Relaxed structures: amorphous Hf58Ti29Nb8Ge5 oxide

A learned potential made each cell by melting and quenching, and DFT then relaxed it at 0 K.

A cell of the glass, with its volume free (Ge2Hf19Nb2O67Ti10), relaxed in r2SCAN+rVV10:
100
Lattice="10.6297 0 0 0 10.6297 0 0 0 10.6297" pbc="T T T"
O 6.753 1.612 0.02
O 6.551 7.901 0.02
O 8.764 3.197 0.105
O 9.297 8.722 0.095
O 9.922 0.658 0.166
O 4.225 5.761 0.245
Hf 0.2 7.582 0.314
Ti 10.324 4.168 0.396
O 3.923 8.38 0.456
O 1.638 4.889 0.697
O 2.025 0.104 0.757
Hf 6.945 3.561 0.855
O 0.664 2.48 1.08
Hf 3.396 3.86 1.093
O 2.082 7.173 1.325
Hf 6.155 6.522 1.366
Hf 5.577 0.792 1.592
Ti 10.163 1.102 2.042
O 3.794 2.034 2.016
O 7.562 5.169 2.053
O 7.078 10.298 2.098
O 10.278 4.661 2.213
O 4.981 4.758 2.34
O 10.456 7.132 2.252
Ti 3.37 8.259 2.38
O 6.393 2.449 2.524
Ti 1.274 5.708 2.49
O 7.733 7.598 2.546
O 4.244 10.059 2.491
O 8.918 2.092 2.625
O 4.803 7.298 2.744
O 2.553 4.401 2.95
O 9.657 9.974 2.948
Ge 8.006 9.248 3.073
Hf 2.85 0.752 3.188
Hf 8.987 6.042 3.219
O 0.856 1.041 3.371
O 2.065 9.377 3.478
O 2.516 6.789 3.741
Nb 4.069 5.347 4.01
Hf 7.643 2.457 4.197
Ti 0.499 9.81 4.296
O 8.52 4.332 4.351
O 0.303 5.575 4.423
O 7.649 9.331 4.781
O 4.075 3.734 4.891
O 5.682 6.132 4.924
O 10.541 8.242 4.861
O 3.584 0.985 5.005
O 6.377 1.102 5.057
O 8.278 6.66 5.122
O 9.244 2.097 5.396
O 6.548 3.582 5.562
Hf 10.189 4.054 5.595
O 4.701 9.213 5.575
Hf 1.453 6.845 5.777
Ti 7.184 5.282 5.883
O 3.369 6.001 5.914
O 1.135 10.577 5.919
Ti 6.247 10.024 6.045
Hf 4.955 2.341 6.05
O 0.829 2.706 6.353
Hf 8.826 8.19 6.408
Hf 4.751 7.326 6.567
O 2.671 8.344 6.584
Hf 3.066 10.334 6.608
O 9.225 10.058 6.753
Hf 10.174 1.13 6.942
O 0.952 5.094 6.925
O 8.875 4.773 6.965
O 6.683 8.489 6.968
O 10.569 7.313 7.068
O 5.23 0.513 7.272
O 3.27 2.109 7.356
O 6.128 5.792 7.354
O 5.468 3.154 7.971
Hf 1.804 3.432 8.023
O 8.78 1.848 8.226
O 8.538 7.31 8.346
Hf 10.046 5.799 8.353
O 0.83 1.387 8.539
O 4.247 7.185 8.563
O 3.132 10.523 8.649
O 3.151 4.862 8.749
Hf 4.466 1.68 9.045
Hf 5.194 4.926 8.967
O 0.211 3.943 9.18
O 7.66 10.236 9.206
O 1.131 6.495 9.302
Ti 7.876 8.506 9.637
Ti 8.377 1.182 9.795
Nb 2.908 6.793 9.877
O 1.816 8.604 9.851
O 2.687 2.501 9.958
Ti 1.15 1.363 10.328
O 6.643 5.231 10.342
Ge 3.137 9.783 10.291
O 4.613 0.25 10.516
O 5.004 3.291 10.488
O 9.7 5.908 10.464

A cell of the glass, with its volume free (GeHf19Nb4O68Ti9), relaxed in r2SCAN+rVV10:
101
Lattice="10.5877 0 0 0 10.5877 0 0 0 10.5877" pbc="T T T"
Ti 8.698 1.486 0.111
O 4.09 8.36 0.129
O 3.872 2.346 0.354
O 5.975 3.915 0.355
O 6.888 8.723 0.356
O 10.266 5.322 0.491
O 1.088 2.758 0.763
O 8.712 3.328 0.765
O 10.348 0.489 0.983
Hf 5.901 1.779 1.017
Nb 2.718 3.662 1.039
O 1.652 7.629 1.006
Ti 2.734 9.2 1.08
Hf 8.624 9.39 1.377
O 9.713 7.829 1.517
O 7.654 0.857 1.56
Hf 5.621 7.975 1.765
Ge 5.77 4.725 1.948
O 6.556 6.237 1.925
Hf 10.186 3.802 2.065
O 2.436 0.282 2.285
O 4.022 4.79 2.276
O 1.379 4.869 2.327
O 3.874 8.846 2.521
O 5.096 0.834 2.598
O 6.369 3.223 2.655
Hf 0.369 6.867 2.716
O 7.075 8.983 2.795
Hf 0.563 0.51 2.86
O 2.682 2.758 2.99
O 9.434 5.31 3.047
O 9.404 10.038 3.218
O 10.233 2.266 3.371
O 1.133 8.922 3.414
Ti 3.75 1.295 3.607
O 2.254 6.635 3.877
O 5.084 7.31 3.882
Hf 2.547 4.55 4.085
Ti 7.407 10.252 4.178
O 7.497 1.51 4.301
O 6.644 5.096 4.434
O 9.771 7.311 4.354
Hf 3.043 8.365 4.354
Ti 6.612 3.175 4.578
O 4.788 2.511 4.68
O 0.718 4.872 5.003
Hf 8.68 5.62 4.954
Hf 10.329 9.067 5.049
O 3.283 10.57 4.99
O 0.537 0.529 5.057
O 8.542 3.582 5.129
O 5.968 9.901 5.13
O 4.16 5.077 5.288
Hf 9.328 1.708 5.382
Nb 5.522 6.524 5.48
O 8.668 10.174 5.525
O 2.367 2.95 5.62
O 7.301 6.901 5.977
O 1.635 8.714 5.984
O 4.203 8.003 6.103
O 6.207 3.36 6.475
Hf 1.877 1.086 6.611
Hf 4.663 10.031 6.604
O 0.152 2.517 6.723
Hf 4.109 3.515 6.691
Nb 0.733 4.343 6.82
O 9.62 5.622 6.768
O 10.075 8.277 6.887
O 3.905 1.489 6.966
O 8.278 1.517 7.1
O 2.449 4.744 7.36
O 5.128 5.931 7.684
Ti 6.903 2.223 7.838
Ti 1.114 8.735 7.773
O 2.934 10.092 7.775
O 5.848 0.53 7.91
Ti 8.982 7.191 8.045
O 0.515 10.519 7.985
O 7.806 8.45 8.237
O 5.278 8.786 8.316
O 2.086 2.015 8.615
O 4.969 3.156 8.612
O 7.766 3.679 8.648
O 2.405 7.421 8.672
O 0.24 4.808 8.761
Nb 4.313 7.356 8.917
Hf 3.905 1.125 9.119
O 10.526 7.68 9.102
Hf 6.187 4.865 9.152
O 8.169 5.885 9.284
Hf 6.878 9.901 9.311
O 9.848 2.314 9.432
Hf 0.76 1.002 9.712
Ti 9.289 4.318 9.693
O 7.111 1.573 9.767
O 8.777 10.251 9.991
Hf 1.106 6.32 10.067
O 5.302 6.374 10.175
O 2.389 10.494 10.295
O 5.195 0.223 10.42
O 2.662 5.023 10.361

A cell of the glass, with its volume free (Ge2Hf19Nb2O67Ti10), relaxed in r2SCAN+rVV10:
100
Lattice="10.6413 0 0 0 10.6413 0 0 0 10.6413" pbc="T T T"
O 3.752 3.919 0.073
O 0.764 3.701 0.209
O 6.225 8.893 0.313
O 4.641 6.507 0.488
Ti 4.665 2.142 0.804
Hf 10.588 5.557 0.914
O 0.031 7.536 0.981
Hf 6.935 6.913 1.129
O 7.537 0.478 1.223
Ti 9.833 9.185 1.226
O 2.592 1.728 1.325
O 2.014 5.984 1.293
O 1.116 9.69 1.381
O 8.519 5.638 1.503
O 3.593 8.783 1.453
Ti 1.96 7.978 1.585
O 4.997 0.554 1.71
Hf 8.946 1.749 1.715
Hf 3.818 5.093 1.858
Ti 6.311 10.008 1.919
O 8.361 8.531 2.14
O 9.893 0.114 2.339
O 4.751 3.225 2.38
Hf 1.338 0.661 2.533
O 6.115 5.511 2.454
O 0.152 2.33 2.771
O 6.072 8.137 2.828
O 10.334 4.968 2.883
O 7.808 2.711 3.093
O 2.46 3.776 3.11
O 1.692 7.909 3.342
Hf 8.082 4.867 3.363
O 3.751 6.262 3.496
O 7.065 10.558 3.801
Ti 3.896 2.556 3.92
O 2.97 0.991 3.971
Nb 0.77 3.842 3.994
O 7.921 6.632 4.138
Hf 7.77 8.61 4.189
Hf 5.62 6.542 4.274
O 0.973 10.393 4.353
Ti 7.257 1.629 4.523
O 5.511 2.005 4.745
O 9.357 4.103 4.891
O 6.333 4.732 4.864
Hf 2.481 7.119 4.952
O 3.787 8.916 5.03
O 1.642 5.175 5.167
O 9.287 9.166 5.243
O 9.195 1.297 5.255
Ge 10.246 10.55 5.432
O 3.628 3.46 5.495
O 6.294 8.136 5.527
O 0.815 2.731 5.583
O 0.477 7.289 5.632
Hf 2.639 10.36 5.659
O 4.297 6.425 5.937
O 7.474 2.712 6.09
Ti 9.299 3.031 6.33
Hf 5.498 3.739 6.446
O 0.746 10.533 6.826
O 3.719 0.806 6.874
Hf 2.091 4.02 6.896
Hf 4.865 8.065 6.967
O 2.643 8.374 6.951
Nb 10.467 6.532 7.115
O 8.657 6.566 7.053
O 10.504 4.401 7.216
O 3.865 4.136 7.838
O 6.127 5.151 7.776
O 5.793 2.275 7.897
O 1.683 5.889 7.915
O 8.717 9.592 7.878
O 9.49 1.616 8.113
O 8.302 3.777 8.258
O 6.479 7.84 8.285
O 0.298 8.041 8.294
Ti 4.742 0.736 8.38
Ge 2.094 7.555 8.448
O 1.529 2.924 8.49
O 4.459 9.518 8.555
Hf 10.355 10.435 8.629
O 3.988 6.949 8.668
Hf 7.811 5.854 8.775
O 6.656 0.182 8.974
Hf 7.443 2.052 9.111
Hf 10.247 3.443 9.15
Ti 7.567 9.059 9.158
Hf 4.753 5.152 9.357
O 9.789 5.406 9.617
O 3.763 1.419 9.749
O 0.75 1.021 10.011
O 2.264 8.259 10.027
O 8.152 7.465 10.083
Ti 2 2.278 10.284
O 6.581 5.367 10.28
Hf 4.318 8.371 10.315
O 9.287 9.873 10.288
O 6.164 2.54 10.585
O 8.931 2.569 10.555

A cell of the glass, with its volume free (Ge2Hf19Nb2O65Ti9), relaxed in r2SCAN+rVV10:
97
Lattice="10.59 0 0 0 10.59 0 0 0 10.59" pbc="T T T"
O 3.558 5.823 0.123
O 6.012 6.139 0.106
O 9.296 1.764 0.225
O 8.223 9.354 0.183
O 10.337 6.828 0.322
O 6.569 0.981 0.455
O 3.212 3.175 0.645
O 0.907 4.183 0.666
O 8.616 4.362 0.713
Ti 7.167 7.955 0.673
O 2.967 8.814 0.797
Ti 7.696 2.634 0.971
O 4.201 0.537 1.12
O 0.412 9.891 1.128
Ti 10.263 5.218 1.368
Hf 4.778 5.907 1.801
O 5.625 7.705 1.933
O 1.371 1.497 2.024
O 5.691 2.651 2.004
Hf 10.292 8.144 2.012
Hf 9.935 0.836 2.102
O 8.268 7.271 2.064
Hf 2.281 10.155 2.189
Nb 5.735 0.684 2.438
Ti 2.396 3.096 2.407
O 0.808 6.225 2.43
O 8.012 1.699 2.464
O 6.794 9.797 2.73
O 3.812 4.478 2.887
O 1.432 8.478 3.026
O 6.425 5.123 3.066
O 9.344 5.01 3.191
O 4.204 10.05 3.22
O 9.724 9.78 3.255
O 3.428 2.176 3.614
Ti 8.008 6.132 3.632
O 1.23 3.859 3.692
O 4.237 6.874 3.748
Hf 5.571 8.533 3.783
O 10.131 1.759 3.928
Hf 5.311 3.426 3.888
O 9.778 7.44 4.087
O 5.644 1.401 4.227
O 1.867 10.451 4.263
Hf 0.534 5.938 4.398
Ti 0.414 9.17 4.622
O 7.069 7.77 4.855
Hf 3.64 0.578 5.03
Nb 0.415 2.71 5.16
Ge 3.824 5.983 5.221
O 5.09 9.648 5.431
O 7.947 5.671 5.479
O 10.301 4.539 5.64
O 4.794 4.574 5.551
O 2.182 5.562 5.632
O 0.98 7.693 5.733
O 1.864 1.889 5.952
O 6.944 3.175 5.994
O 10.266 10.149 5.955
O 3.832 7.378 6.332
O 4.216 1.868 6.523
Ti 7.608 7.25 6.596
O 9.829 2.407 6.738
Hf 8.585 4.076 6.664
O 3.078 10.191 6.87
Ti 4.592 9.081 7.074
Hf 5.503 3.078 7.387
Hf 2.015 7.102 7.406
O 6.098 7.378 7.543
O 8.844 8.377 7.522
Ge 10.177 9.822 7.647
O 8.58 5.822 7.844
Hf 2.575 1.473 7.889
O 5.863 9.913 7.952
O 3.247 5.563 8.183
O 0.747 0.513 8.289
O 5.94 4.885 8.309
O 0.631 8.477 8.337
O 8.88 0.269 8.435
O 0.818 5.852 8.555
O 6.149 1.738 8.702
O 8.533 3.457 8.656
O 3.598 8.198 8.712
O 1.236 2.899 8.789
O 3.799 3.087 8.786
Hf 9.997 2.032 8.85
Hf 4.798 6.455 9.028
Hf 9.845 7.07 8.95
O 3.589 0.565 9.389
Hf 7.094 10.501 9.38
Hf 2.339 4.403 9.698
Hf 7.495 4.991 9.667
O 8.044 6.959 9.92
Ti 3.971 9.503 10.165
O 5.748 8.998 10.293
Hf 4.793 2.137 10.434
O 6.344 3.533 10.521

A cell of the glass, with its volume free (GeHf19Nb4O68Ti9), relaxed in r2SCAN+rVV10:
101
Lattice="10.792 0 0 0 10.792 0 0 0 10.792" pbc="T T T"
O 3.761 3.327 0.031
O 1.507 2.375 0.144
O 9.791 7.946 0.314
Ti 7.964 0.912 0.433
Hf 5.634 2.736 0.627
O 8.353 9.899 0.612
O 6.01 0.737 0.674
Hf 1.859 4.348 0.741
O 6.878 7.575 0.672
O 0.769 10.532 0.668
O 8.644 4.955 0.8
Nb 2.652 9.559 0.79
Hf 4.931 7.097 0.882
Ti 0.29 1.51 1.205
O 3.434 5.649 1.256
Hf 10.127 6.26 1.346
O 10.486 3.338 1.432
O 7.598 2.5 1.613
Hf 10.167 9.487 1.741
O 3.867 8.4 2.01
O 9.45 0.775 2.053
O 0.875 5.465 2.342
O 3.366 0.078 2.35
Nb 8.875 3.649 2.428
O 1.515 8.985 2.398
O 4.808 3.006 2.467
O 5.734 5.969 2.473
O 2.394 3.576 2.613
O 10.055 7.713 2.808
O 0.974 1.316 2.946
Hf 4.129 4.832 3.045
O 8.903 5.506 3.098
Hf 3.213 1.735 3.4
O 7.394 3.684 3.798
Hf 3.087 9.31 3.8
O 10.086 3.15 3.937
O 10.275 9.934 3.876
Hf 7.084 5.849 3.992
Hf 1.025 4.422 4.143
O 6.726 7.804 4.143
Nb 10.081 0.989 4.166
O 5.07 1.555 4.489
O 4.004 7.549 4.456
Ti 10.768 7.992 4.523
O 8.201 1.142 4.56
O 2.872 5.21 4.579
O 5.415 4.798 4.696
Ti 6.85 2.347 4.922
O 2.137 2.768 4.88
O 2.927 0.334 4.964
O 0.655 6.267 4.976
O 4.95 9.89 5.12
O 1.732 8.543 5.179
O 9.436 8.012 5.622
Nb 5.621 8.271 5.573
O 0.114 1.172 5.791
Hf 2.633 6.774 5.821
Ti 4.44 0.835 6.136
O 7.048 6.088 6.147
O 7.571 3.195 6.363
Ti 1.465 2.269 6.502
O 5.298 2.674 6.519
Ti 5.704 4.556 6.51
O 0.918 4.007 6.7
O 7.069 8.826 6.705
O 4.296 7.619 6.917
O 6.163 0.451 7.101
O 4.156 5.042 7.232
Hf 8.49 7.242 7.223
O 3.064 1.687 7.302
O 10.012 6.116 7.51
O 8.783 1.226 7.737
O 1.968 6.792 7.817
Ti 7.749 10.142 7.945
Hf 6.793 2.192 8.047
O 3.971 9.985 8.148
O 6.345 4.336 8.337
O 0.833 1.815 8.409
Hf 0.681 5.235 8.389
O 9.015 8.958 8.397
Hf 3.375 8.153 8.732
Ge 9.925 2.052 8.816
O 9.633 3.815 8.908
O 4.968 1.98 9.224
O 2.396 4.186 9.153
O 7.942 6.628 9.168
O 6.624 9.077 9.212
Hf 4.441 4.713 9.269
O 7.211 0.494 9.372
Hf 2.781 1.992 9.395
O 4.361 6.62 9.677
Hf 5.219 10.594 9.664
Hf 7.864 4.712 9.796
O 7.393 2.721 10.02
O 1.98 8.483 10.214
Ti 7.978 8.272 10.292
O 9.68 1.373 10.42
O 3.243 0.355 10.473
O 0.507 5.537 10.496
O 4.431 8.923 10.548
O 5.952 4.734 10.774

A cell of the glass, with its volume free (Ge2Hf19Nb2O67Ti10), relaxed in r2SCAN+rVV10:
100
Lattice="10.5222 0 0 0 10.5222 0 0 0 10.5222" pbc="T T T"
O 4.398 2.427 0.043
O 2.781 10.396 0.002
O 6.202 0.718 0.13
Hf 2.322 1.922 0.074
O 0.505 3.419 0.155
Ti 8.424 5.284 0.292
O 6.795 8.55 0.268
O 9.519 6.625 0.479
Hf 2.73 8.239 0.803
Ti 1.934 4.989 1.131
O 0.59 1.009 1.161
O 0.694 8.603 1.271
Ge 10.135 10.055 1.307
Ti 5.501 1.701 1.528
O 6.148 3.505 1.51
O 8.72 3.928 1.529
O 3.821 5.086 1.495
O 8.361 10.187 1.591
O 2.233 3.043 1.822
O 4.541 7.719 1.896
Ge 6.28 8.126 1.855
O 3.885 1.159 2.087
Hf 10.473 2.793 2.083
O 2.151 6.649 2.409
O 0.551 4.7 2.48
O 2.668 9.24 2.645
O 7.043 6.84 2.684
O 6.565 1.424 3.005
O 6.078 9.477 2.988
Hf 7.442 3.325 3.15
O 8.987 1.98 3.255
O 10.129 9.982 3.254
Hf 3.933 5.748 3.385
O 10.019 6.946 3.411
Hf 0.978 8.384 3.479
Hf 3.088 2.214 3.59
Ti 4.272 9.178 3.645
O 1.067 1.92 3.741
O 4.729 3.515 3.77
Hf 7.9 10.5 3.757
O 8.188 4.975 3.898
Ti 8.363 6.716 4.077
Ti 0.823 5.479 4.223
O 2.532 4.657 4.258
O 3.754 0.274 4.353
O 3.702 7.519 4.352
O 8.07 8.612 4.798
Ti 0.216 0.726 4.877
O 1.26 7.122 5.123
O 1.115 9.639 5.139
O 5.149 5.653 5.173
O 7.002 3.174 5.323
O 6.637 0.436 5.44
O 9.009 0.729 5.509
O 0.02 4.625 5.49
O 5.104 8.979 5.508
O 3.414 2.231 5.711
Hf 5.002 3.686 5.769
O 8.61 6.367 5.987
Ti 4.709 7.255 6.072
Hf 4.639 0.305 6.215
O 0.95 1.629 6.307
Ti 7.588 1.741 6.472
Hf 1.446 8.377 6.786
O 5.562 2.059 6.914
Hf 8.224 8.163 6.872
O 2.852 9.895 6.991
O 3.22 7.105 7.099
O 3.456 4.183 7.194
O 6.162 7.165 7.215
Nb 2.15 2.585 7.336
Hf 9.671 5.176 7.292
O 10.071 8.798 7.339
O 9.079 2.995 7.382
O 0.744 6.485 7.832
O 0.992 4.024 7.928
O 7.422 1.02 8.209
O 5.023 10.267 8.182
O 8.817 6.819 8.424
O 3.374 1.602 8.486
Hf 2.552 5.567 8.468
O 7.311 8.953 8.484
Ti 3.309 9.805 8.849
O 1.025 1.666 8.902
Hf 5.516 1.724 8.937
O 1.727 8.633 8.944
O 6.104 3.594 8.97
Nb 9.904 2.677 9.139
O 4.457 5.964 9.168
Hf 5.943 7.431 9.235
O 9.151 4.521 9.294
Hf 10.417 7.672 9.477
O 4.201 8.4 9.808
Hf 7.82 10.273 9.915
O 2.797 4.119 9.952
O 9.712 9.523 10.052
O 8.889 1.613 10.173
O 1.775 6.478 10.349
Hf 5.027 4.438 10.412
O 6.65 5.896 10.472
